Relaxed structures from a DFT study of Pd on Si's site in Si (Fd-3m)

They can include metastable forms and reference structures, such as a clean host or a free molecule. Learned potentials proposed many of the starting structures, and made any amorphous part.

A periodic cell (PdSi255), relaxed in DD-r2SCAN (8.5% exact exchange):
256
Lattice="-10.8755 10.8755 10.8755 10.8755 -10.8755 10.8755 10.8755 10.8755 -10.8755" pbc="T T T"
Si 10.857 8.157 -8.156
Si 9.489 6.807 -6.794
Si 12.222 9.511 -6.796
Si 9.46 12.179 -6.801
Si 6.711 9.398 -6.709
Si 10.859 5.445 -5.44
Si 8.156 8.136 -5.381
Si 13.588 8.159 -5.435
Si 5.424 10.857 -5.398
Si 10.858 10.864 -5.435
Si 8.144 13.577 -5.436
Si 5.439 16.306 -5.434
Si 5.451 5.397 -5.34
Si 9.513 4.081 -4.071
Si 12.226 6.799 -4.077
Si 6.795 12.229 -4.058
Si 4.078 14.943 -4.079
Si 4.073 4.046 -4.021
Si 6.809 6.779 -4.016
Si 4.066 9.523 -4.024
Si 9.52 9.514 -4.049
Si 5.441 2.695 -2.682
Si 2.715 5.432 -2.691
Si 8.171 5.423 -2.678
Si 13.592 5.438 -2.722
Si 5.438 8.154 -2.686
Si 10.882 8.154 -2.699
Si 2.708 10.886 -2.684
Si 8.157 10.875 -2.699
Si 5.435 13.595 -2.705
Si 9.522 1.356 -1.358
Si 12.238 4.074 -1.358
Si 17.672 4.071 -1.361
Si 4.076 17.671 -1.362
Si 4.075 1.341 -1.337
Si 1.353 4.072 -1.343
Si 6.8 4.065 -1.334
Si 4.075 6.794 -1.336
Si 9.528 6.794 -1.335
Si 1.348 9.52 -1.337
Si 6.798 9.518 -1.337
Si 4.074 12.245 -1.338
Si 2.711 2.708 0.012
Si 8.165 2.705 0.013
Si 13.603 2.709 -0.007
Si 19.024 2.701 0.003
Si -0.01 5.43 0.011
Si 5.437 5.431 0.016
Si 10.889 5.43 0.012
Si 16.311 5.432 -0.003
Si 2.712 8.157 0.015
Si 8.163 8.157 0.015
Si 5.438 10.883 0.014
Si 2.71 13.608 0.01
Si 2.713 19.029 -0.003
Si 1.345 1.347 1.363
Si 6.802 1.347 1.367
Si 12.286 1.308 1.356
Si 17.659 1.331 1.355
Si 4.074 4.068 1.367
Si 9.54 4.055 1.365
Si 14.958 4.067 1.358
Si 1.35 6.792 1.367
Si 6.804 6.79 1.367
Si 12.247 6.793 1.366
Si 4.071 9.524 1.367
Si 9.526 9.522 1.366
Si 6.803 12.245 1.365
Si 1.335 12.26 1.365
Si 4.074 14.965 1.364
Si 1.347 17.678 1.359
Si 5.439 -2.719 2.719
Si 10.896 -2.719 2.719
Pd 16.208 -2.721 2.719
Si 13.691 -0.092 2.689
Si 18.937 -0.097 2.733
Si 2.71 -0.01 2.719
Si 8.167 -0.01 2.722
Si -0.038 2.682 2.722
Si 5.438 2.708 2.72
Si 10.912 2.683 2.716
Si 16.314 2.701 2.717
Si 2.703 5.422 2.72
Si 8.172 5.423 2.718
Si 13.604 5.429 2.721
Si -0.011 8.157 2.719
Si 5.437 8.157 2.719
Si 10.886 8.157 2.719
Si 2.703 10.891 2.718
Si 8.172 10.89 2.72
Si -0.038 13.632 2.716
Si 5.438 13.605 2.718
Si 2.71 16.323 2.719
Si 4.074 -4.069 4.076
Si 9.529 -4.073 4.079
Si 6.802 -1.364 4.08
Si 12.277 -1.379 4.075
Si 4.074 1.348 4.074
Si 9.534 1.345 4.078
Si 14.968 1.325 4.074
Si 1.335 4.053 4.073
Si 6.803 4.068 4.073
Si 12.248 4.062 4.077
Si 17.667 4.066 4.079
Si -1.371 6.793 4.073
Si 4.071 6.789 4.071
Si 9.526 6.792 4.072
Si 1.35 9.521 4.072
Si 6.804 9.523 4.071
Si -1.372 12.249 4.076
Si 4.074 12.245 4.071
Si 1.345 14.966 4.075
Si 15.04 -4.04 4.261
Si 5.44 -5.424 5.427
Si 10.887 -5.429 5.444
Si 8.165 -2.719 5.441
Si 5.437 -0.005 5.436
Si 10.902 -0.013 5.431
Si 2.709 2.705 5.428
Si 8.166 2.709 5.43
Si 13.605 2.696 5.432
Si -0.014 5.428 5.427
Si 5.438 5.43 5.424
Si 10.885 5.429 5.43
Si -2.73 8.155 5.43
Si 2.712 8.156 5.423
Si 8.163 8.156 5.423
Si -5.44 10.881 5.441
Si -0.01 10.883 5.427
Si 5.437 10.882 5.423
Si -2.727 13.612 5.435
Si 2.711 13.605 5.427
Si 13.582 -2.717 5.51
Si 9.522 -6.794 6.796
Si 6.8 -4.077 6.799
Si 12.217 -4.083 6.841
Si 4.076 -1.358 6.8
Si 9.528 -1.359 6.797
Si 1.35 1.354 6.794
Si 6.8 1.356 6.791
Si 12.24 1.355 6.803
Si -1.365 4.068 6.794
Si 4.074 4.068 6.776
Si 9.52 4.074 6.788
Si -4.077 6.794 6.8
Si 1.348 6.793 6.775
Si 6.799 6.795 6.776
Si 12.242 6.794 6.787
Si -6.797 9.517 6.8
Si -1.371 9.519 6.782
Si 4.075 9.519 6.774
Si 9.528 9.519 6.773
Si -4.079 12.242 6.8
Si 1.353 12.241 6.782
Si 6.8 12.248 6.772
Si 4.075 14.972 6.776
Si 5.435 2.718 8.143
Si 2.708 5.427 8.122
Si 8.157 5.438 8.137
Si -0.014 8.153 8.13
Si 5.438 8.159 8.124
Si 10.883 8.16 8.137
Si 2.715 10.881 8.129
Si 8.171 10.89 8.116
Si 5.441 13.618 8.121
Si 10.877 -8.156 8.158
Si 8.158 -5.439 8.16
Si 5.438 -2.718 8.157
Si 10.861 -2.716 8.185
Si 2.717 0.004 8.159
Si 8.161 0.003 8.154
Si -0.001 2.718 8.158
Si 10.875 2.719 8.156
Si -2.714 5.435 8.16
Si 13.592 5.433 8.154
Si -5.437 8.155 8.157
Si -8.159 10.875 8.161
Si -2.717 10.877 8.154
Si 0.001 13.593 8.156
Si 4.078 -4.08 9.514
Si 9.504 -4.081 9.532
Si 1.366 -1.356 9.527
Si 6.798 -1.356 9.514
Si -1.356 1.363 9.526
Si 4.078 1.371 9.517
Si 9.51 1.37 9.52
Si -4.075 4.081 9.523
Si 1.364 4.083 9.511
Si 6.795 4.084 9.496
Si 12.225 4.083 9.519
Si -1.348 6.797 9.517
Si 4.066 6.791 9.462
Si 9.521 6.799 9.486
Si -4.075 9.515 9.515
Si 1.342 9.521 9.473
Si 6.81 9.534 9.454
Si 12.227 9.514 9.516
Si 9.513 12.232 9.509
Si 4.073 12.267 9.459
Si 5.424 5.456 10.836
Si 2.708 8.154 10.805
Si 8.157 8.177 10.818
Si 5.452 10.916 10.779
Si 2.726 -2.72 10.88
Si 8.146 -2.717 10.884
Si 0.009 0.009 10.884
Si 5.439 0.007 10.872
Si 10.862 0.01 10.887
Si -2.709 2.729 10.883
Si 2.73 2.742 10.882
Si 8.145 2.736 10.874
Si -5.438 5.443 10.878
Si 10.858 5.449 10.873
Si 0.027 5.451 10.883
Si -2.711 8.157 10.873
Si -5.436 10.861 10.887
Si 0.012 10.866 10.87
Si 10.859 10.868 10.878
Si 6.713 6.916 12.145
Si 4.166 9.477 12.055
Si 9.503 -6.811 12.238
Si 6.789 -4.083 12.237
Si 4.083 -1.355 12.234
Si 9.504 -1.355 12.241
Si 1.372 1.375 12.237
Si 6.791 1.372 12.235
Si -1.342 4.092 12.236
Si 4.093 4.113 12.24
Si 9.46 4.134 12.239
Si -4.073 6.802 12.233
Si 1.401 6.817 12.239
Si -6.802 9.507 12.238
Si -1.347 9.51 12.234
Si 9.489 9.506 12.232
Si 8.146 -5.447 13.594
Si 5.435 -2.719 13.595
Si 2.728 0.009 13.592
Si 8.146 0.009 13.595
Si 5.438 2.737 13.597
Si 0.036 2.754 13.598
Si -2.708 5.448 13.592
Si 2.815 5.529 13.625
Si 8.062 5.535 13.58
Si 1.371 -1.356 14.948
Si -1.336 1.383 14.949
Si -4.073 4.091 14.947
Si 4.083 -4.083 14.956
Si 6.789 -1.355 14.953
Si 4.083 1.37 14.956
Si 1.411 4.129 14.958
Si 6.783 4.107 14.959
Si 2.726 -2.718 16.31
Si 0.013 0.007 16.302
Si -2.71 2.732 16.301
Si 2.728 2.729 16.321
Si 1.362 1.364 17.672

A periodic cell (PdSi255, charge -1, net moment 1 μB), relaxed in DD-r2SCAN (8.5% exact exchange):
256
Lattice="-10.8755 10.8755 10.8755 10.8755 -10.8755 10.8755 10.8755 10.8755 -10.8755" pbc="T T T"
Si 9.525 9.523 -9.523
Si 10.897 8.179 -8.159
Si 8.164 10.878 -8.157
Si 9.55 6.831 -6.792
Si 6.805 9.52 -6.794
Si 5.447 5.45 -5.438
Si 10.885 5.449 -5.429
Si 8.168 8.166 -5.43
Si 5.444 10.877 -5.433
Si 9.524 4.082 -4.075
Si 14.951 4.087 -4.067
Si 6.8 6.806 -4.075
Si 12.238 6.806 -4.06
Si 9.524 9.52 -4.06
Si 6.805 12.233 -4.067
Si 4.08 14.951 -4.079
Si 16.313 2.72 -2.717
Si 8.158 5.439 -2.719
Si 13.597 5.449 -2.698
Si 5.435 8.16 -2.72
Si 10.885 8.166 -2.692
Si 2.718 10.876 -2.719
Si 8.167 10.879 -2.698
Si 5.438 13.594 -2.717
Si 14.954 1.359 -1.358
Si 6.793 4.075 -1.367
Si 12.234 4.072 -1.359
Si 4.075 6.795 -1.365
Si 9.514 6.795 -1.354
Si 1.359 9.516 -1.358
Si 6.79 9.516 -1.359
Si 4.077 12.235 -1.358
Si 10.872 0 0
Si 16.316 0 0
Si 2.717 2.713 -0.016
Si 8.15 2.712 -0.006
Si 13.595 2.716 0.003
Si 5.43 5.432 -0.006
Si 10.87 5.424 -0.002
Si 2.718 8.154 0
Si 8.142 8.152 -0.002
Si 0.002 10.875 0.003
Si 5.435 10.877 0.003
Si 2.718 13.598 0
Si 0.006 16.32 -0.006
Si 14.956 -1.357 1.362
Si 1.362 1.357 1.352
Si 6.788 1.353 1.353
Si 12.232 1.358 1.362
Si 17.681 1.359 1.354
Si -1.351 4.07 1.356
Si 4.071 4.069 1.353
Si 9.505 4.067 1.358
Si 14.955 4.075 1.363
Si 1.359 6.788 1.354
Si 6.785 6.787 1.358
Si 12.218 6.781 1.361
Si -1.357 9.515 1.363
Si 4.076 9.514 1.362
Si 9.499 9.499 1.361
Si 1.361 12.237 1.362
Si 6.793 12.236 1.363
Si -1.349 14.965 1.358
Si 4.077 14.963 1.354
Si 1.366 17.682 1.353
Si 5.431 -2.712 2.718
Si 10.867 -2.716 2.717
Si 16.319 -2.713 2.721
Si 2.718 0 2.717
Si 8.148 -0.002 2.718
Si 13.594 0 2.722
Si 0.006 2.712 2.719
Si 5.415 2.697 2.716
Si 10.868 2.714 2.721
Si 16.32 2.716 2.717
Si -2.708 5.426 2.72
Si 2.716 5.43 2.718
Si 8.106 5.388 2.718
Si 13.59 5.432 2.719
Si 10.764 8.046 2.71
Si 0.002 8.149 2.717
Si 5.432 8.15 2.721
Si -2.714 10.879 2.719
Si 2.718 10.876 2.722
Si 8.15 10.872 2.719
Si 0.005 13.601 2.721
Si 5.434 13.602 2.717
Si 2.72 16.322 2.718
Si -2.67 16.363 2.718
Si 12.127 9.41 3.942
Si 4.076 -4.072 4.084
Si 9.509 -4.074 4.082
Si 14.957 -4.073 4.078
Si 6.79 -1.358 4.084
Si 12.228 -1.358 4.079
Si 1.369 -1.349 4.086
Si 4.067 1.349 4.086
Si -1.353 1.358 4.084
Si 9.507 1.356 4.081
Si 14.96 1.358 4.079
Si 6.762 4.044 4.083
Si -4.073 4.074 4.082
Si 1.36 4.072 4.084
Si 12.231 4.073 4.078
Si 9.443 6.725 4.086
Si -1.355 6.791 4.082
Si 4.074 6.789 4.081
Si 14.952 6.793 4.076
Si -4.074 9.518 4.076
Si 1.36 9.51 4.079
Si 6.791 9.513 4.078
Si -1.354 12.238 4.078
Si 4.077 12.241 4.079
Si 9.511 12.234 4.076
Si -4.006 15.026 4.086
Si 1.363 14.963 4.081
Si 5.435 -5.431 5.446
Si 10.877 -5.434 5.433
Si 8.15 -2.717 5.446
Si 13.592 -2.716 5.436
Si 10.868 -0.001 5.443
Si -2.713 2.717 5.446
Si 8.144 2.709 5.446
Si 13.596 2.716 5.436
Si 0.002 5.432 5.446
Si 5.427 5.426 5.446
Si 10.865 5.426 5.438
Si 16.311 5.434 5.433
Si 2.717 8.149 5.443
Si 8.144 8.147 5.438
Si -2.716 8.158 5.434
Si 13.553 8.169 5.373
Si 10.887 10.835 5.373
Si 0.002 10.874 5.436
Si 5.435 10.877 5.436
Si -2.708 13.605 5.438
Si 2.72 13.602 5.443
Si 8.153 13.593 5.434
Si 2.721 -2.713 5.451
Si 0.005 0.003 5.451
Si 5.431 -0.003 5.451
Si 2.715 2.713 5.451
Si 6.791 -4.072 6.812
Si 12.232 -4.076 6.796
Si 4.075 -1.356 6.82
Si 9.507 -1.357 6.808
Si 14.952 -1.358 6.795
Si 1.362 1.356 6.82
Si 6.788 1.355 6.815
Si 12.236 1.358 6.795
Si -1.354 4.072 6.812
Si 4.074 4.07 6.815
Si 9.512 4.07 6.8
Si -4.08 6.798 6.789
Si 1.361 6.788 6.808
Si 6.788 6.793 6.8
Si 12.235 6.801 6.776
Si -1.357 9.514 6.796
Si 4.076 9.517 6.795
Si 9.519 9.517 6.777
Si -4.082 12.234 6.777
Si 1.36 12.234 6.795
Si 6.794 12.237 6.796
Si 13.598 -5.44 8.145
Si 13.59 5.44 8.145
Si -5.457 8.176 8.111
Si 10.875 8.157 8.139
Si -2.722 10.879 8.145
Si 8.158 10.872 8.145
Si -5.438 13.595 8.139
Si 8.158 -5.44 8.156
Si 5.432 -2.714 8.184
Si 10.874 -2.719 8.159
Si 2.718 0 8.19
Si 8.145 -0.003 8.177
Si 0.004 2.714 8.184
Si 5.428 2.709 8.184
Si 10.877 2.715 8.156
Si -2.722 5.44 8.156
Si 2.715 5.427 8.177
Si 8.155 5.436 8.157
Si 0 8.156 8.159
Si 5.434 8.159 8.156
Si 2.718 10.876 8.157
Si 0.003 13.592 8.156
Si 6.797 -6.796 9.518
Si 12.234 -6.808 9.492
Si 9.514 -4.079 9.518
Si 9.522 1.36 9.517
Si -4.078 4.079 9.518
Si 6.799 4.08 9.521
Si 12.238 4.081 9.511
Si -6.798 6.808 9.492
Si -1.36 6.796 9.518
Si 4.078 6.804 9.517
Si 9.519 6.801 9.508
Si -4.09 9.516 9.492
Si 1.359 9.517 9.518
Si 6.799 9.519 9.511
Si -6.802 12.231 9.493
Si -1.362 12.232 9.511
Si 4.067 -4.06 9.554
Si 1.363 -1.355 9.564
Si 6.778 -1.349 9.554
Si -1.342 1.349 9.554
Si 4.073 1.355 9.564
Si 1.369 4.06 9.554
Si 8.167 -8.16 10.864
Si 5.439 -5.437 10.883
Si 10.879 -5.448 10.864
Si 2.728 -2.689 10.948
Si 8.155 -2.721 10.883
Si 0.029 0.009 10.948
Si 5.407 -0.009 10.948
Si -2.719 2.721 10.883
Si 2.709 2.689 10.948
Si 8.17 2.723 10.874
Si -5.442 5.448 10.864
Si -0.003 5.437 10.883
Si 5.442 5.451 10.874
Si -8.156 8.162 10.86
Si -2.73 8.16 10.864
Si 2.717 8.159 10.879
Si 8.162 8.164 10.87
Si -5.444 10.874 10.86
Si 6.808 -4.089 12.243
Si 6.813 1.376 12.237
Si -1.371 4.089 12.243
Si 4.095 4.095 12.237
Si -4.088 6.806 12.232
Si 1.357 6.8 12.239
Si 6.807 6.809 12.234
Si -6.801 9.519 12.227
Si -1.369 9.517 12.23
Si 4.044 -1.325 12.368
Si 1.393 1.325 12.368
Si 5.448 -2.73 13.6
Si -0.012 2.73 13.6
Si 5.548 2.829 13.585
Si -2.731 5.45 13.596
Si 2.722 5.444 13.594
Pd 2.718 0 13.783
Si 4.185 1.466 14.818
Si -4.084 4.084 14.957
Si 1.36 4.083 14.952
Si 5.425 0.041 16.249
Si 2.759 2.706 16.248
Si 4.059 -1.341 17.599
Si 1.377 1.341 17.599
Si -1.359 4.078 17.664
Si 4.077 4.075 17.652
Si 2.718 0 18.995
Si 0.019 2.7 18.987
Si 1.363 -1.356 20.368
Si -1.349 1.36 20.368
Si 0.005 0.002 21.735

A periodic cell (PdSi255, charge +2), relaxed in r2SCAN:
256
Lattice="-10.8885 10.8885 10.8885 10.8885 -10.8885 10.8885 10.8885 10.8885 -10.8885" pbc="T T T"
Si 9.528 9.529 -9.502
Si 9.521 6.797 -6.799
Si 12.223 9.529 -6.807
Si 9.528 12.224 -6.807
Si 5.444 5.445 -5.445
Si 8.165 8.165 -5.443
Si 9.525 4.08 -4.08
Si 14.968 4.085 -4.086
Si 6.802 6.802 -4.08
Si 12.241 6.808 -4.086
Si 4.079 9.526 -4.08
Si 9.521 9.521 -4.075
Si 6.807 12.241 -4.086
Si 4.084 14.968 -4.086
Si 5.443 2.732 -2.722
Si 10.89 2.722 -2.722
Si 16.328 2.722 -2.723
Si 2.731 5.444 -2.722
Si 8.167 5.445 -2.722
Si 13.612 5.447 -2.725
Si 5.444 8.167 -2.722
Si 10.888 8.165 -2.718
Si 2.721 10.89 -2.722
Si 8.165 10.888 -2.718
Si 5.447 13.613 -2.725
Si 2.722 16.329 -2.723
Si 9.531 1.36 -1.362
Si 14.967 1.362 -1.362
Si 6.807 4.079 -1.357
Si 12.247 4.086 -1.364
Si 17.685 4.089 -1.367
Si 4.078 6.807 -1.357
Si 9.525 6.802 -1.358
Si 6.802 9.526 -1.358
Si 12.248 9.526 -1.357
Si 4.085 12.247 -1.364
Si 9.525 12.248 -1.357
Si 1.361 14.968 -1.362
Si 4.089 17.686 -1.367
Si 5.46 0 0
Si 16.324 0 0
Si 2.738 2.739 -0.017
Si 8.174 2.722 0
Si 13.609 2.724 -0.002
Si 19.038 2.722 0
Si 5.443 5.444 -0.01
Si 10.89 5.445 0.001
Si 16.328 5.445 0
Si -0.001 5.46 0
Si 2.721 8.174 0
Si 8.162 8.163 -0.002
Si 5.444 10.89 0.001
Si 10.886 10.887 0.001
Si 2.723 13.61 -0.002
Si -0.001 16.325 0
Si 5.444 16.329 0
Si 2.721 19.038 0
Si 9.531 -1.362 1.36
Si 14.967 -1.362 1.362
Pd 1.36 1.361 1.361
Si 6.816 1.361 1.361
Si 12.249 1.361 1.361
Si 17.682 1.361 1.361
Si 4.081 4.082 1.387
Si 9.531 4.084 1.362
Si 14.967 4.084 1.36
Si 1.36 6.817 1.361
Si 6.802 6.802 1.37
Si 12.249 6.805 1.361
Si 4.084 9.531 1.362
Si 9.524 9.524 1.364
Si 1.36 12.249 1.361
Si 6.805 12.249 1.361
Si -1.363 14.968 1.362
Si 4.084 14.968 1.36
Si 1.36 17.682 1.361
Si 5.443 -2.722 2.732
Si 10.89 -2.723 2.722
Si 16.328 -2.723 2.723
Si 2.738 -0.017 2.739
Si 8.174 0 2.723
Si 13.609 -0.002 2.724
Si 19.038 0 2.723
Si -0.018 2.739 2.739
Si 5.46 2.722 2.723
Si 10.889 2.724 2.724
Si 16.324 2.722 2.723
Si -2.723 5.444 2.732
Si 8.17 5.445 2.723
Si 13.608 5.445 2.722
Si 2.721 5.461 2.723
Si -0.001 8.174 2.723
Si 5.444 8.17 2.723
Si 10.888 8.166 2.721
Si -2.723 10.89 2.722
Si 2.723 10.889 2.724
Si 8.165 10.889 2.721
Si -0.003 13.61 2.724
Si 5.444 13.609 2.722
Si -2.724 16.329 2.723
Si 2.721 16.325 2.723
Si -0.001 19.038 2.723
Si 9.525 -4.08 4.08
Si 14.968 -4.086 4.085
Si 6.807 -1.357 4.079
Si 12.247 -1.364 4.086
Si 17.685 -1.367 4.09
Si 4.081 1.386 4.082
Si 9.531 1.362 4.085
Si 14.967 1.36 4.085
Si 1.386 4.082 4.082
Si 6.813 4.089 4.09
Si 12.251 4.086 4.086
Si 17.691 4.079 4.079
Si -1.358 6.807 4.079
Si 4.089 6.813 4.09
Si 9.53 6.808 4.085
Si 14.972 6.802 4.08
Si -4.081 9.526 4.08
Si 1.361 9.531 4.085
Si 6.808 9.53 4.085
Si -1.365 12.247 4.086
Si 4.085 12.252 4.086
Si -4.087 14.968 4.085
Si 1.359 14.968 4.085
Si 6.802 14.973 4.08
Si 4.078 17.692 4.079
Si 5.444 -5.445 5.445
Si 2.731 -2.722 5.444
Si 8.167 -2.723 5.445
Si 13.612 -2.725 5.448
Si 5.443 -0.01 5.444
Si 10.89 0 5.445
Si 16.328 0 5.445
Si -2.723 2.732 5.444
Si 8.17 2.722 5.445
Si 13.608 2.722 5.445
Si -5.446 5.445 5.445
Si -0.011 5.444 5.444
Si 5.445 5.445 5.446
Si 10.885 5.447 5.448
Si -2.723 8.167 5.445
Si 2.722 8.17 5.445
Si 8.165 8.166 5.444
Si 0 10.89 5.445
Si 5.447 10.886 5.448
Si -2.726 13.613 5.448
Si 2.721 13.609 5.445
Si -0.001 16.329 5.445
Si -0.001 0 5.461
Si 2.721 2.722 5.461
Si 9.521 -6.799 6.797
Si 6.802 -4.08 6.803
Si 12.241 -4.086 6.808
Si 4.078 -1.357 6.808
Si 9.525 -1.358 6.803
Si 1.36 1.361 6.817
Si 6.802 1.369 6.803
Si 12.249 1.361 6.806
Si -1.358 4.079 6.808
Si 4.089 4.089 6.814
Si 9.53 4.085 6.809
Si -4.081 6.802 6.803
Si 1.369 6.802 6.803
Si 6.808 6.808 6.809
Si 12.257 6.808 6.808
Si -1.359 9.526 6.803
Si 4.084 9.53 6.809
Si 9.531 9.531 6.804
Si -4.087 12.241 6.808
Si 1.36 12.249 6.806
Si 6.807 12.258 6.808
Si 8.165 -5.443 8.166
Si 5.444 -2.723 8.168
Si 10.888 -2.718 8.166
Si 2.721 0 8.175
Si 8.162 -0.002 8.163
Si -0.001 2.722 8.175
Si 5.444 2.722 8.171
Si 10.888 2.72 8.166
Si -2.723 5.445 8.168
Si 2.722 5.445 8.171
Si 8.165 5.443 8.166
Si -5.444 8.165 8.166
Si -0.003 8.163 8.163
Si 5.443 8.166 8.166
Si 10.878 8.167 8.167
Si -2.719 10.888 8.166
Si 2.72 10.889 8.166
Si 8.166 10.879 8.167
Si 9.528 -9.502 9.529
Si 12.223 -6.807 9.529
Si 4.079 -4.08 9.526
Si 9.521 -4.075 9.522
Si 6.802 -1.358 9.526
Si 12.248 -1.357 9.526
Si 4.084 1.362 9.532
Si 9.524 1.363 9.525
Si -4.081 4.08 9.526
Si 1.361 4.084 9.532
Si 6.808 4.085 9.531
Si -1.359 6.802 9.526
Si 4.084 6.808 9.531
Si 9.531 6.803 9.532
Si -9.503 9.529 9.529
Si -4.076 9.521 9.522
Si 1.363 9.524 9.525
Si 6.803 9.531 9.532
Si -6.808 12.224 9.529
Si 2.721 -2.723 10.891
Si 8.165 -2.718 10.889
Si 5.444 0 10.891
Si 10.886 0.001 10.887
Si -2.723 2.722 10.891
Si 2.723 2.724 10.89
Si 8.165 2.72 10.889
Si 0 5.445 10.891
Si 5.447 5.447 10.886
Si -2.719 8.166 10.889
Si 2.72 8.166 10.889
Si 8.166 8.166 10.879
Si 0 10.887 10.887
Si 10.871 10.871 10.872
Si 9.528 -6.807 12.224
Si 6.807 -4.086 12.242
Si 4.085 -1.364 12.248
Si 9.525 -1.357 12.249
Si 1.36 1.361 12.25
Si 6.805 1.361 12.25
Si -1.365 4.086 12.248
Si -4.087 6.808 12.242
Si 1.36 6.805 12.25
Si -6.808 9.529 12.224
Si 4.085 4.086 12.252
Si 6.807 6.808 12.258
Si 5.447 -2.726 13.613
Si 2.723 -0.002 13.61
Si -0.003 2.724 13.61
Si 5.444 2.722 13.609
Si -2.726 5.447 13.613
Si 2.721 5.445 13.609
Si 1.361 -1.362 14.968
Si -1.363 1.362 14.968
Si 4.084 1.36 14.968
Si 1.359 4.084 14.968
Si 2.722 -2.723 16.329
Si -0.001 0 16.325
Si 5.444 0 16.329
Si -2.724 2.722 16.329
Si 2.721 2.722 16.325
Si -0.001 5.445 16.329
Si 4.089 -1.367 17.686
Si 1.36 1.361 17.683
Si 4.078 4.079 17.692
Si 2.721 0 19.039
Si -0.001 2.722 19.039
